Relaxed structures: BeSb on amorphous Al2O3

The learned potential PET-MAD made the oxide and the electrode by melting and quenching. DFT then relaxed the atoms toward forces of 0.1 eV/Å.

A periodic stack of oxide and electrode (Al58Be33O87Sb32), relaxed in r2SCAN:
210
Lattice="10.5 0 0 0 10.5 0 0 0 28.569" pbc="T T T"
O 8.983 2.548 0.154
Al 1.606 3.214 0.311
O 0.874 6.781 0.29
O 8.937 8.444 0.341
O 4.468 10.374 0.316
O 6.493 6.802 0.433
O 9.101 5.952 0.546
Al 8.52 10.248 0.456
O 3.383 2.653 0.648
Al 4.753 1.471 0.748
O 0.998 1.534 1.14
O 0.221 4.064 1.16
Al 5.244 5.824 1.2
Al 7.583 7.84 1.29
O 2.095 9.199 1.283
O 3.629 6.455 1.488
O 7.101 9.482 1.53
Al 0.042 5.789 1.685
Al 9.334 2.491 1.916
O 8.744 0.76 1.956
O 5.945 1.519 2.055
O 8.011 3.559 2.557
O 5.888 5.037 2.614
Al 7.048 0.191 2.779
Al 0.971 1.105 2.822
O 1.236 6.417 2.872
O 7.456 7.11 2.897
Al 2.205 9.459 2.926
Al 2.941 6.572 3.089
Al 6.578 2.7 3.204
Al 7.763 5.277 3.161
O 9.515 5.669 3.281
O 2.631 0.674 3.409
O 0.008 2.437 3.399
O 0.493 9.958 3.394
O 2.959 8.19 3.862
O 3.371 5.197 4.05
O 7.392 1.369 4.124
O 6.142 9.519 4.058
O 5.307 3.15 4.279
Al 6.621 7.812 4.255
Al 5.171 4.933 4.381
Al 0.265 6.29 4.364
O 7.225 4.922 4.835
O 5.327 6.733 4.769
Al 0.325 3.149 5.025
Al 0.247 9.563 5.093
Al 2.708 0.99 5.19
O 0.897 4.866 5.239
O 0.553 7.816 5.244
O 1.815 2.414 5.517
O 7.716 7.831 5.643
Al 2.599 8.319 5.648
Al 5.425 10.114 5.627
O 4.41 1.067 5.655
Al 2.691 4.945 5.741
O 1.881 9.973 5.745
Al 8.021 1.4 5.773
O 9.243 2.85 5.785
O 9.354 10.376 5.781
Al 5.12 2.723 6.031
Al 7.96 4.048 6.168
O 4.305 4.308 6.207
O 4.345 8.813 6.181
O 2.966 6.687 6.297
Al 4.726 7.057 6.445
O 6.941 0.012 6.47
O 6.854 2.7 6.479
Al 8.19 9.294 6.537
Al 7.586 6.835 7.225
O 8.499 5.303 7.288
O 5.935 6.651 7.539
O 8.477 8.257 7.895
Sb 1.248 5.178 8.73
Be 9.241 5.325 8.674
Sb 4.578 1.561 8.999
Be 8.343 8.412 9.397
Sb 0.438 9.655 9.574
Sb 8.622 1.933 9.668
Sb 6.014 9.662 9.655
Be 0.812 7.168 10.118
Sb 6.032 3.643 10.354
Sb 7.944 6.346 10.591
Be 8.284 10.149 10.731
Sb 10.483 3.818 10.918
Sb 3.251 7.204 10.927
Sb 3.015 3.955 11.203
Be 9.597 8.246 11.25
Be 4.433 0.647 11.255
Be 4.683 8.945 11.765
Sb 2.221 10.066 11.819
Be 9.945 6.206 11.998
Be 7.987 1.294 12.066
Be 6.394 10.159 12.186
Be 1.273 7.57 12.274
Sb 5.688 2.161 12.8
Be 8.681 9.76 12.782
Be 2.935 5.875 13.014
Be 9.997 8.039 13.392
Sb 9.968 1.472 13.519
Be 5.334 8.527 13.842
Be 1.269 9.035 13.956
Be 7.603 1.728 14.341
Be 1.26 6.875 14.303
Sb 1.478 4.303 14.438
Sb 9.286 5.882 14.434
Sb 5.19 6.063 14.431
Be 9.638 9.78 14.658
Sb 7.057 9.889 14.787
Sb 3.399 9.555 15.016
Be 10.434 8.062 15.549
Sb 3.443 1.813 15.57
Be 9.363 1.665 15.889
Be 3.064 5.819 15.888
Be 7.235 5.482 15.998
Be 0.686 6.09 16.239
Be 4.327 7.644 16.2
Be 2.071 7.836 16.22
Sb 7.254 3.002 16.513
Be 1.686 4.25 16.974
Sb 8.908 9.708 17.004
Sb 1.014 1.886 17.084
Be 5.105 1.984 17.341
Be 3.237 6.775 17.827
Sb 7.779 7.204 17.92
Sb 3.859 4.375 18.262
Sb 1.429 8.339 18.523
Sb 10.389 5.058 18.552
Sb 5.178 8.078 18.657
Be 1.682 3.44 19.084
Sb 5.271 0.38 19.232
Sb 8.117 3.403 19.189
Be 1.124 1.174 19.39
Be 2.126 5.91 19.549
Be 9.835 7.307 19.576
Sb 9.387 1.082 20.322
Sb 2.701 10.171 20.34
O 2.256 6.24 21.03
O 9.881 7.492 21.143
Sb 1.119 2.619 21.414
O 5.073 4.761 21.511
O 8.302 4.584 21.741
O 6.167 2.115 21.773
O 6.99 7.035 21.826
Al 6.795 5.338 21.949
Al 3.769 5.91 21.924
Al 0.853 6.869 21.977
O 7.451 9.384 22.06
Al 8.494 7.972 22.189
Al 6.848 0.575 22.309
Al 9.689 4.102 22.617
Al 5.404 3.335 22.666
O 4.368 7.396 22.717
Al 5.924 8.4 22.672
O 5.282 10.106 22.945
O 0.277 5.486 22.982
O 1.49 7.871 23.261
O 2.998 5.395 23.435
O 6.23 4.742 23.641
O 7.619 1.087 23.755
O 9.192 7.736 23.841
O 4.481 2.398 23.874
Al 4.48 0.522 24.136
Al 3.062 7.227 24.132
O 9.411 3.516 24.247
O 6.561 7.755 24.24
Al 1.469 5.154 24.256
O 2.787 0.864 24.732
Al 8.344 2.231 24.721
Al 5.971 6.138 24.703
Al 2.978 2.63 24.849
Al 0.275 7.751 24.766
O 1.508 3.524 24.888
O 3.365 8.8 25.135
O 1.562 6.569 25.293
Al 8.06 7.756 25.312
O 0.485 9.503 25.294
O 4.391 6.481 25.373
Al 2.139 9.982 25.583
O 5.364 0.567 25.702
O 9.679 1.52 25.709
O 8.064 9.506 25.82
O 7.164 2.651 26.007
Al 0.104 3.077 25.954
Al 5.477 2.26 26.13
O 7.15 6.234 26.056
Al 9.599 10.309 26.106
O 3.967 3.175 26.208
O 9.638 7.457 26.305
Al 4.367 7.921 26.354
Al 6.567 10.068 26.619
O 10.064 4.442 26.84
O 5.791 8.598 26.933
O 1.173 2.35 27.329
O 2.174 10.281 27.323
Al 6.672 5.68 27.623
O 3.294 7.772 27.744
Al 7.421 2.444 27.839
O 7.373 0.579 27.856
Al 3.992 3.733 27.899
O 9.961 10.433 27.85
O 5.548 2.422 27.971
Al 9.875 7.227 28.021
Al 0.936 0.782 28.111
O 7.487 4.251 28.061
O 5.022 5.126 28.135
O 2.469 4.68 28.172
Al 9.26 4.303 28.332
Al 2.539 6.396 28.544
Al 3.15 9.385 28.534

A periodic stack of oxide and electrode (Al58Be33O87Sb32), relaxed in r2SCAN:
210
Lattice="10.5 0 0 0 10.5 0 0 0 28.3176" pbc="T T T"
O 2.219 1.639 0.303
O 7.041 2.417 0.303
O 6.669 7.464 0.61
Al 8.206 1.157 0.795
Al 1.971 7.864 0.834
O 1.975 9.655 0.802
O 3.936 7.911 1.015
O 5.009 3.598 1.095
Al 6.836 4.081 1.194
Al 0.05 9.846 1.191
O 0.183 3.057 1.29
Al 1.27 4.557 1.335
O 2.07 6.245 1.596
Al 2.31 0.646 1.718
O 0.319 8.142 1.799
O 10.198 5.256 2.043
O 8.865 0.273 2.174
O 6.536 5.457 2.385
Al 7.04 7.131 2.354
Al 4.023 3.211 2.507
O 7.832 3.434 2.502
Al 9.568 3.67 2.518
O 0.824 0.396 2.596
O 2.514 4.107 2.7
Al 4.335 8.121 2.703
O 3.597 1.447 2.751
Al 10.294 6.826 2.81
O 6.035 8.383 3.137
Al 2.514 5.807 3.243
O 8.586 7.207 3.204
Al 9.898 0.814 3.522
O 3.982 6.658 3.627
O 3.468 9.345 3.619
O 9.854 2.568 3.886
O 5.011 3.63 3.918
Al 6.866 4.405 3.946
O 1.054 6.374 4.032
Al 4.029 0.459 4.142
O 8.755 4.955 4.596
O 5.741 0.333 4.666
Al 6.231 9.103 4.828
O 6.535 5.995 4.947
Al 8.251 6.685 4.976
O 9.624 10.486 5.029
O 7.254 3.044 5.152
Al 4.867 6.493 5.236
Al 9.01 3.354 5.274
Al 4.072 3.654 5.471
O 7.686 8.443 5.461
Al 3.16 8.899 5.495
O 2.512 2.814 5.608
O 4.849 8.25 5.627
O 3.139 0.176 5.673
Al 6.393 1.659 5.839
Al 0.901 6.538 5.83
O 9.771 7.275 5.802
O 3.896 5.276 5.907
Al 9.317 8.976 6.041
O 2.012 7.841 6.074
O 4.817 2.289 6.388
O 9.985 2.502 6.506
O 0.812 4.962 6.508
Al 9.303 0.838 6.727
O 7.59 0.901 6.74
Al 1.122 3.307 6.674
Al 3.201 1.538 6.832
O 9.793 9.853 7.451
O 1.887 2.228 7.886
Sb 5.038 5.722 8.91
Sb 3.838 10.412 9.021
Be 1.863 1.437 9.175
Sb 8.995 4.607 9.37
Be 4.407 8.021 9.407
Sb 7.109 8.579 9.356
Sb 6.708 2.11 9.75
Sb 9.931 7.356 9.736
Be 7.152 5.993 10.28
Sb 2.091 8.509 10.305
Sb 3.122 4.423 10.593
Sb 0.213 1.038 10.844
Be 5.792 7.503 11.12
Be 7.08 10.46 11.063
Be 3.719 6.87 11.238
Be 7.417 3.945 11.39
Be 8.434 1.621 11.485
Be 5.144 3.202 11.529
Be 5.472 5.397 11.547
Sb 4.667 0.868 11.669
Sb 10.093 3.603 11.9
Be 7.59 8.469 11.882
Be 7.15 6.284 12.571
Sb 9.497 6.951 12.59
Be 5.792 9.42 12.611
Be 3.651 5.334 12.89
Be 5.063 7.215 13.01
Be 7.857 0.143 13.05
Sb 1.686 0.084 13.173
Be 8.188 2.532 13.338
Sb 6.282 3.966 13.629
Sb 2.597 7.521 13.752
Sb 9.683 9.457 14.111
Sb 2.205 4.312 14.627
Be 4.351 6.4 14.994
Sb 6.625 7.179 14.98
Sb 6.134 10.03 14.971
Sb 1.449 1.714 15.625
Sb 9.178 2.408 15.57
Be 8.222 0.162 16.021
Sb 4.646 3.998 16.225
Be 3.226 7.861 16.154
Be 2.74 5.932 16.513
Sb 9.463 6.178 16.532
Be 9.679 8.726 16.514
Sb 3.75 10.167 16.556
Be 4.939 6.493 16.935
Be 1.028 7.422 16.948
Be 9.471 3.946 17.653
Be 8.382 1.88 17.809
Sb 0.882 9.697 18.05
Be 2.65 7.217 18.29
Sb 8.461 9.984 18.37
Be 0.567 5.685 18.535
Sb 3.11 4.745 18.712
Sb 0.905 2.955 18.817
Be 8.647 5.976 18.871
Sb 6.096 6.718 19.095
Sb 4.291 9.115 19.102
Sb 7.527 3.58 19.381
Be 8.038 8.11 19.93
Be 5.12 4.676 20.2
Be 1.379 8.636 20.176
Be 9.944 4.311 20.367
Sb 10.147 6.802 20.709
Al 3.272 0.31 21.133
O 4.477 1.725 21.191
O 1.873 9.632 21.306
O 7.383 0.906 21.443
O 7.632 8.612 21.365
Al 8.64 2.275 21.716
O 4.78 4.335 21.683
O 9.829 0.905 21.804
O 9.944 3.593 21.771
O 2.11 1.694 21.944
Al 8.495 10.061 21.997
Al 5.756 0.876 22.072
Al 3.616 2.944 22.147
O 4.578 9.999 22.204
Al 7.51 7.089 22.307
Al 0.658 10.378 22.332
Al 0.982 3.039 22.395
O 5.55 7.17 22.5
O 2.304 4.232 22.624
O 9.969 9.09 22.701
O 7.242 5.291 22.759
Al 5.481 5.449 22.812
Al 4.636 8.533 23.123
O 8.273 2.622 23.523
O 6 1.517 23.667
O 7.983 10.143 23.707
Al 8.157 4.339 23.938
O 3.873 2.872 23.976
O 7.978 7.501 23.965
O 1.15 0.052 24.059
O 0.608 2.793 24.145
Al 3.12 4.433 24.204
O 3.164 8.497 24.182
Al 9.166 8.831 24.287
O 4.67 5.346 24.412
Al 7.635 1.173 24.514
O 5.54 8.918 24.592
O 9.544 4.97 24.828
Al 1.666 9.086 24.897
Al 0.404 1.301 25.046
Al 5.022 1.988 25.067
Al 6.906 8.081 25.244
O 0.166 8.24 25.231
Al 0.438 4.076 25.341
O 9.287 0.825 25.549
O 7.215 4.447 25.488
O 2.01 4.942 25.482
O 3.973 0.691 25.638
Al 4.098 9.399 25.583
O 6.54 1.161 25.99
Al 5.552 5.089 26.02
O 8.232 8.936 26.004
O 1.382 1.659 26.424
O 4.991 3.368 26.446
O 6.439 6.785 26.399
O 2.458 9.528 26.421
Al 8.702 4.676 26.562
O 10.076 3.561 26.832
Al 10.468 7.686 26.916
O 5.134 9.014 27.048
Al 8.971 10.277 27.018
Al 2.815 0.752 27.107
Al 2.491 5.576 27.147
O 9.234 6.428 27.098
O 4.237 6.022 27.18
Al 5.99 0.068 27.288
O 1.548 7.085 27.507
Al 7.631 6.659 27.73
O 10.053 9.107 27.863
Al 0.618 2.417 27.969
Al 5.342 2.567 28.005
O 1.851 4.252 28.044
Al 5.028 7.496 27.975
O 4.656 0.964 28.055
O 7.518 4.923 28.065
O 7.509 10.357 28.118
O 9.791 1.052 28.213

A periodic stack of oxide and electrode (Al58Be33O87Sb32), relaxed in r2SCAN:
210
Lattice="10.5 0 0 0 10.5 0 0 0 28.725" pbc="T T T"
O 3.353 1.8 0.001
O 8.55 8.702 0.154
O 0.337 0.276 0.274
O 6.224 0.416 0.477
O 5.958 7.776 0.489
O 8.404 2.142 0.592
Al 6.851 9.241 0.748
Al 6.721 6.239 0.769
Al 9.622 7.482 0.908
Al 9.909 1.412 1.108
Al 2.518 1.791 1.58
Al 3.698 6.243 1.568
O 5.343 5.423 1.668
Al 2.147 9 1.668
O 8.255 6.628 1.762
Al 7.276 1.224 1.879
O 0.63 7.897 1.902
O 0.775 2.125 2.114
O 3.375 3.126 2.217
O 2.555 0.132 2.366
O 3.445 7.906 2.393
O 6.335 2.524 2.527
O 2.346 5.51 2.501
O 7.046 9.848 2.452
O 9.04 0.955 2.636
Al 5.66 4.064 2.914
Al 1.133 6.618 3.136
O 10.134 5.74 3.538
Al 8.374 6.181 3.459
Al 10.372 1.537 3.595
Al 2.75 3.998 3.587
O 7.159 4.88 3.802
Al 6.988 9.149 4.035
Al 2.546 0.521 4.123
O 4.375 4.652 4.077
O 8.229 7.819 4.226
Al 3.743 8.05 4.212
O 1.838 7.59 4.433
O 5.594 8.103 4.417
O 0.81 0.291 4.532
O 2.821 2.219 4.545
O 9.936 2.89 4.575
O 3.537 9.749 4.797
O 1.632 4.668 4.919
Al 10.342 4.605 4.974
O 7.045 10.427 5.346
O 5.543 2.744 5.485
Al 7.277 4.556 5.586
O 8.804 5.645 5.649
Al 4.37 5.245 5.72
O 3.881 6.956 5.755
Al 8.743 7.451 5.897
Al 6.762 1.636 5.973
Al 3.89 2.445 5.972
O 10.249 8.322 6.133
O 7.933 2.986 6.221
O 6.021 5.66 6.23
Al 5.637 7.492 6.163
Al 1.474 7.635 6.161
Al 0.372 10.059 6.17
Al 9.637 2.487 6.351
O 3.459 4.06 6.646
Al 3.592 9.897 6.626
O 9.858 0.833 6.707
O 0.053 3.916 6.74
O 7.331 8.068 6.741
O 1.924 9.254 6.783
O 3.576 1.06 6.893
Al 1.727 4.451 6.886
O 5.059 8.998 7.053
Al 6.711 9.722 7.125
O 1.506 6.232 7.215
O 6.493 0.916 7.54
Be 1.466 6.39 8.756
Be 6.188 1.204 9.017
Sb 2.043 3.134 9.511
Sb 6.027 3.658 9.651
Sb 0.227 0.022 9.856
Sb 3.619 6.575 9.94
Sb 6.964 6.38 9.985
Sb 3.927 0.599 10.127
Sb 9.945 6.151 10.081
Sb 7.799 10.145 10.13
Be 3.84 4.163 10.742
Be 7.258 1.98 10.935
Be 0.558 4.332 11.317
Be 0.775 2.022 11.382
Sb 0.387 8.318 11.785
Sb 4.562 8.666 11.954
Sb 5.131 2.41 12.175
Be 10.241 0.437 12.337
Sb 9.051 2.803 12.273
Be 8.124 0.461 12.503
Sb 2.405 5.498 12.498
Sb 6.305 6.337 12.827
Be 2.491 7.943 13.011
Be 4.482 4.638 13.372
Be 9.228 9.267 13.352
Sb 1.706 1.238 13.699
Sb 6.665 9.798 13.962
Be 10.127 7.53 14.288
Be 7.887 7.655 14.325
Be 9.83 0.505 14.484
Be 0.872 9.475 14.569
Sb 10.436 5.19 15.019
Sb 8.238 3.32 15.074
Sb 3.007 8.533 15.428
Be 9.544 9.035 15.445
Be 0.343 2.156 15.65
Sb 3.927 4.375 15.869
Sb 4.301 0.724 15.99
Be 2.441 2.307 15.999
Be 9.198 7.081 16.168
Sb 6.834 6.413 16.311
Be 10.454 0.147 16.603
Be 0.742 8.335 16.559
Be 1.448 4.076 16.727
Be 4.565 7.15 16.682
Sb 7.869 10.248 16.658
Be 9.088 1.835 16.983
Be 2.39 6.568 16.958
Be 0.293 5.932 17.329
Be 5.92 4.499 17.511
Be 0.934 1.903 17.644
Be 6.062 6.91 18.557
Be 1.187 7.337 18.59
Sb 5.334 0.557 18.729
Sb 7.343 2.797 18.699
Sb 0.461 9.66 18.849
Sb 3.643 7.621 19.031
Sb 0.737 3.865 19.239
Sb 7.699 8.638 19.266
Be 9.706 1.642 19.427
Sb 2.983 1.88 19.504
Sb 4.625 4.992 19.545
Sb 9.681 6.306 19.555
Be 2.535 9.941 20.22
O 9.221 1.186 20.823
Be 6.268 5.132 21.192
Al 7.987 2.38 21.463
Al 8.437 10.09 21.463
O 2.408 9.719 21.79
O 6.671 3.731 22.003
O 10.052 9.407 21.994
O 3.101 6.727 22.122
O 7.226 0.796 22.165
O 6.79 6.158 22.16
O 4.667 1.484 22.271
O 1.13 1.78 22.34
O 5.135 8.936 22.312
Al 0.881 10.456 22.447
Al 2.928 1.963 22.493
O 9.049 3.471 22.539
O 3.516 3.697 22.504
Al 3.378 8.371 22.549
Al 5.194 3.119 22.743
Al 5.679 0.121 22.766
Al 6.41 7.752 22.807
O 7.893 8.693 22.809
Al 7.953 4.95 23.048
Al 2.818 5.266 22.971
Al 9.53 7.995 22.977
Al 0.211 3.158 23.099
O 9.254 6.215 23.139
O 1.095 4.769 23.295
O 0.372 7.693 24.176
O 0.829 10.268 24.171
O 2.941 1.534 24.294
Al 0.118 5.945 24.25
O 3.094 8.324 24.299
O 5.442 0.156 24.496
O 5.354 3.062 24.48
O 3.628 5.515 24.547
O 5.913 7.459 24.482
O 7.436 4.982 24.696
O 0.269 2.603 24.758
Al 1.439 1.098 25.216
Al 4.217 7.154 25.203
Al 1.476 8.765 25.171
Al 4.486 1.626 25.25
Al 4.655 4.373 25.521
Al 6.824 6.326 25.572
O 10.46 5.305 25.875
Al 5.629 9.763 26.054
O 2.055 10.144 26.244
O 3.778 3.089 26.322
Al 0.221 3.471 26.35
O 5.301 5.804 26.316
O 8.229 6.953 26.497
O 2.078 7.307 26.495
O 4.543 8.396 26.555
O 7.226 9.519 26.601
O 10.317 9.033 26.745
O 4.839 0.696 26.757
O 1.185 1.95 26.846
Al 8.631 8.662 27.039
O 9.181 3.688 27.208
Al 9.101 5.537 27.234
Al 2.569 2.82 27.506
O 1.576 4.283 27.557
Al 1.479 6.038 27.643
Al 3.268 8.007 27.668
Al 1.018 9.98 27.652
O 6.116 2.911 27.918
Al 7.73 3.359 28.209
Al 5.184 1.516 28.259
O 7.645 5.171 28.413
O 10.32 6.386 28.366
O 3.004 6.513 28.677
O 2.343 9.124 28.663

A periodic stack of oxide and electrode (Al58Be33O87Sb32), relaxed in r2SCAN:
210
Lattice="10.5 0 0 0 10.5 0 0 0 28.0006" pbc="T T T"
O 7.788 3.388 0.037
O 8.762 5.917 0.007
O 7.939 0.674 0.246
Al 7.552 7.17 0.509
Al 4.887 5.301 0.554
O 5.068 3.365 0.745
O 3.151 5.649 1.018
O 4.417 0.833 1.057
O 3.585 8.737 1.136
Al 1.943 7.794 1.159
Al 2.743 10.383 1.224
Al 0.681 2.324 1.267
O 0.517 6.541 1.253
Al 6.703 3.448 1.415
O 6.754 8.567 1.541
O 1.547 3.816 1.574
Al 8.399 0.951 1.881
O 1.284 9.38 1.914
O 2.043 1.378 1.953
Al 5.085 8.528 2.03
O 6.22 5.024 2.127
O 8.253 6.871 2.226
O 9.76 2.049 2.325
O 6.895 1.895 2.383
Al 1.982 5.375 2.456
O 8.994 9.944 2.482
Al 5.284 1.103 2.574
Al 9.923 6.465 2.658
O 2.296 7.128 2.858
Al 8.02 8.558 2.859
Al 2.678 2.688 3.083
O 5.283 9.939 3.131
O 4.957 7.267 3.296
Al 0.279 9.41 3.408
O 3.087 4.385 3.491
O 0.391 5.304 3.564
Al 6.234 6.009 3.646
O 4.253 1.999 3.664
O 9.782 7.925 3.75
Al 10.218 1.896 4.035
O 1.392 2.362 4.251
Al 3.198 7.549 4.298
O 10.307 0.201 4.518
O 7.363 8.647 4.555
O 7.684 6.056 4.842
Al 5.784 9.475 4.79
O 1.694 8.815 4.875
O 8.898 2.464 4.998
O 5.359 5.242 4.986
Al 3.696 4.779 5.132
Al 0.835 5.369 5.292
O 2.54 6.145 5.302
Al 8.771 7.519 5.341
O 4.227 8.743 5.332
O 5.981 0.632 5.371
Al 4.633 1.957 5.496
Al 7.377 1.764 5.801
O 6.145 3.011 5.88
O 3.146 0.88 6.016
Al 1.867 2.336 6.016
O 3.426 3.269 5.952
O 10.341 6.63 5.971
Al 2.891 9.671 6.048
Al 6.811 4.769 6.07
O 0.742 3.883 6.195
Al 9.767 0.179 6.275
Al 0.745 8.098 6.355
O 9.675 8.916 6.359
O 0.436 1.47 6.72
Al 9.754 2.967 6.761
O 8.328 4.119 6.819
O 8.353 0.918 6.918
O 2.066 8.765 7.353
Be 8.486 4.126 8.34
Sb 6.304 6.414 8.267
Sb 3.443 5.764 8.521
Be 2.527 8.44 8.834
Be 10.057 3.169 9.387
Sb 10.016 5.726 9.364
Sb 4.03 3.038 9.459
Sb 4.737 9.88 9.625
Sb 8.634 8.709 9.688
Sb 7.654 2.451 9.902
Be 7.442 5.069 9.947
Be 4.575 7.401 9.966
Be 7.192 0.082 10.446
Sb 1.417 2.277 10.519
Sb 0.98 8.801 10.68
Be 6.38 8.609 11.12
Be 0.375 4.394 11.248
Be 6.563 6.396 11.479
Be 8.745 5.579 11.768
Be 0.854 6.566 11.77
Be 1.373 0.292 12.036
Be 6.912 4.336 12.01
Be 8.118 7.84 12.207
Sb 3.745 0.212 12.25
Sb 4.555 3.214 12.275
Sb 4.078 6.597 12.26
Sb 8.999 3.089 12.458
Be 2.171 3.968 12.469
Sb 7.268 10.164 12.953
Be 0.36 4.944 13.297
Be 6.225 7.815 13.324
Be 7.533 6.117 13.489
Sb 9.889 7.067 13.768
Be 5.056 9.631 13.921
Sb 0.733 0.406 14.421
Be 9.151 9.536 14.474
Be 4.498 7.383 14.583
Sb 1.425 3.341 14.858
Sb 7.167 4.26 15.093
Be 6.639 6.83 15.266
Sb 2.199 7.976 15.494
Sb 4.724 0.959 15.645
Sb 4.662 5.262 16.047
Be 4.421 9.051 16.007
Be 2.419 10.466 16.09
Be 3.388 3.041 16.323
Sb 7.812 8.667 16.395
Be 0.583 4.916 16.492
Sb 8.837 4.676 17.356
Be 5.868 9.951 17.368
Sb 8.899 1.778 17.595
Be 1.33 7.267 17.704
Be 3.179 8.898 17.754
Be 5.391 8.048 17.991
Sb 1.871 0.418 18.417
Sb 9.816 8.56 18.43
Sb 6.136 1.609 18.597
Sb 5.611 5.747 18.693
Sb 3.293 2.8 18.839
Sb 1.227 5.079 18.916
Be 9.338 6.163 19.227
Be 10.103 0.655 19.345
Sb 3.239 7.144 19.538
Sb 6.153 9.575 19.845
O 8.903 6.187 20.677
O 10.235 0.838 20.909
Al 9.793 7.662 21.304
Al 1.111 10.33 21.391
O 2.746 0.506 21.498
O 7.586 1.989 21.549
O 0.883 8.562 21.452
Be 4.566 8.629 21.563
Al 9.256 1.948 21.847
Al 3.374 2.126 21.793
O 9.931 3.644 21.89
Al 8.755 5.006 21.93
O 4.777 3.252 21.983
Al 6.464 2.994 22.328
O 2.387 3.569 22.293
O 0.499 6.249 22.269
O 7.162 4.566 22.407
O 5.641 7.928 22.427
O 8.696 8.413 22.377
Al 0.923 4.475 22.461
Al 1.836 7.481 22.62
O 3.351 8.636 22.727
Al 3.861 4.521 22.973
O 3.086 6.171 22.957
O 1.154 0.011 23.238
Al 7.182 8.562 23.173
Al 2.936 10.291 23.347
O 3.829 1.286 23.517
O 8.827 5.824 23.499
O 9.267 1.356 23.571
O 5.307 5.54 23.644
Al 4.493 7.178 23.594
O 6.797 10.1 23.8
O 6.414 2.349 24.035
Al 7.107 5.688 23.955
Al 7.603 1.024 24.188
O 0.735 4.701 24.202
Al 10.355 6.307 24.237
O 1.051 7.692 24.34
Al 0.193 0.787 24.431
Al 4.753 2.213 24.645
O 7.001 7.428 24.579
O 4.018 3.794 24.651
O 3.006 9.596 25.107
O 0.999 2.154 25.292
O 4.592 7.05 25.44
Al 4.889 5.184 25.482
Al 0.391 3.814 25.639
O 6.791 5.017 25.663
Al 1.454 8.752 25.739
O 8.003 0.853 25.913
O 9.709 6.112 25.862
O 0.475 10.263 25.866
O 9.212 3.421 26.038
Al 6.15 7.702 26.19
O 4.665 1.421 26.25
Al 4.059 10.206 26.366
O 5.62 9.448 26.623
Al 8.296 4.838 26.659
Al 1.349 1.194 26.77
O 1.014 4.794 27.03
O 4.095 4.773 26.996
Al 7.344 10.041 26.996
Al 8.675 2.044 27.143
O 7.751 8.325 27.099
O 1.313 7.776 27.278
O 2.589 0.029 27.435
Al 0.045 6.338 27.429
O 2.532 2.586 27.515
O 10.453 1.75 27.784
Al 4.211 2.129 27.825
Al 2.495 4.375 27.841
O 5.951 6.598 27.86
